Relaxed structures: I-42d MgGeAs2(001) on Ima2 Sr2In2O5(100)

1 cell of MgGeAs2(001) on 1 of Sr2In2O5(100), with [100] along [001]; the film is strained by +1.9% and −2.1% in the plane and +0.2% along its normal. The learned potential PET-MAD placed the film on the substrate, for up to three pairs of terminations. DFT then relaxed up to 6 Å on each side of the interface, with the rest of the substrate held and the rest of the film rigid, and the same atoms of each slab alone.

The interface (16 As, 8 Ge, 12 In, 8 Mg, 30 O and 12 Sr atoms), relaxed in r2SCAN+rVV10:
86
Lattice="5.8194 0 0 0 6.0588 0 0 0 60.48" pbc="T T F"
O 2.901 3.75 6.937
In 2.843 5.621 7.272
O 2.644 0.558 8.956
O 5.486 2.569 9.148
Sr 3.045 2.961 9.331
Sr 0.003 0.275 9.627
O 1.442 4.578 10.958
O 4.338 4.659 10.97
In 5.775 3.071 11.159
In 2.863 0.038 11.303
O 1.397 1.531 11.507
O 4.327 1.492 11.588
Sr 2.935 3.174 12.924
Sr 0.026 5.915 12.924
O 5.522 3.508 13.418
O 2.612 5.58 13.418
In 3.099 0.377 15.189
O 5.189 0.711 15.189
O 2.279 2.318 15.189
In 0.189 2.652 15.189
O 5.522 3.508 16.96
O 2.612 5.58 16.96
Sr 2.935 3.174 17.454
Sr 0.026 5.915 17.454
O 4.338 1.479 18.885
O 1.429 1.55 18.885
In 2.86 0 19.152
In 5.77 3.029 19.152
O 1.429 4.509 19.419
O 4.338 4.579 19.419
Sr 0.026 0.144 20.85
Sr 2.935 2.885 20.85
O 2.612 0.479 21.344
O 5.522 2.551 21.344
In 0.189 3.407 23.116
O 2.279 3.741 23.116
O 5.189 5.347 23.116
In 3.099 5.682 23.116
O 2.612 0.479 24.887
O 5.522 2.551 24.887
Sr 0.072 0.16 25.337
Sr 2.948 2.894 25.391
O 4.458 4.723 26.715
O 1.498 4.405 26.852
In 5.74 3.072 27.02
In 2.829 6.042 27.076
O 1.274 1.451 27.355
O 4.201 1.665 27.376
Sr 5.553 0.027 28.791
Sr 2.787 3.022 28.923
O 3.107 5.494 29.132
O 5.526 3.664 29.558
O 1.988 1.724 30.781
In 2.396 5.82 31.022
As 0.249 4.127 31.212
Mg 1.458 2.264 32.507
Ge 4.35 5.198 32.647
As 0.01 0.574 33.948
As 3.171 3.565 34.017
Ge 4.486 2.05 35.382
Mg 1.564 5.091 35.391
As 3.026 0.699 36.771
As 0.114 3.411 36.772
Mg 4.487 5.091 38.133
Ge 1.577 2.065 38.163
As 0.254 0.544 39.536
As 2.904 3.579 39.538
Mg 4.491 2.062 40.935
Ge 1.578 5.093 40.919
As 3.036 0.389 42.31
As 0.119 3.74 42.311
Mg 1.577 2.062 43.681
Ge 4.487 5.095 43.71
As 5.814 0.55 45.085
As 3.163 3.574 45.083
Ge 4.488 2.063 46.466
Mg 1.581 5.091 46.482
As 3.029 0.71 47.859
As 0.126 3.419 47.858
Ge 1.558 2.073 49.231
Mg 4.52 5.08 49.269
As 0.232 0.624 50.699
As 2.897 3.529 50.654
Ge 1.99 5.438 51.811
Mg 4.143 1.807 52.171
As 3.392 5.831 53.543

The strained slab of I-42d MgGeAs2(001) alone (16 As, 8 Ge and 8 Mg atoms), relaxed in r2SCAN+rVV10:
32
Lattice="5.8194 0 0 0 6.0588 0 0 0 35.84" pbc="T T F"
As 4.392 3.624 7.034
Mg 0.725 2.558 8.144
Ge 3.617 5.727 8.083
As 3.102 3.296 9.084
As 5.635 0.428 9.286
Mg 1.709 5.178 10.462
Ge 4.53 2.039 10.718
As 0.196 3.523 11.96
As 3.02 0.731 12.053
Ge 1.569 2.098 13.41
Mg 4.478 5.124 13.381
As 0.245 0.577 14.783
As 2.896 3.612 14.785
Mg 4.482 2.095 16.182
Ge 1.569 5.125 16.166
As 3.028 0.422 17.558
As 0.111 3.772 17.559
Mg 1.569 2.095 18.928
Ge 4.478 5.127 18.958
As 5.805 0.582 20.332
As 3.155 3.606 20.33
Ge 4.479 2.096 21.713
Mg 1.573 5.124 21.729
As 3.021 0.743 23.106
As 0.118 3.451 23.105
Ge 1.549 2.105 24.478
Mg 4.511 5.112 24.516
As 0.224 0.657 25.947
As 2.889 3.561 25.902
Ge 1.981 5.471 27.058
Mg 4.135 1.84 27.419
As 3.384 5.864 28.79
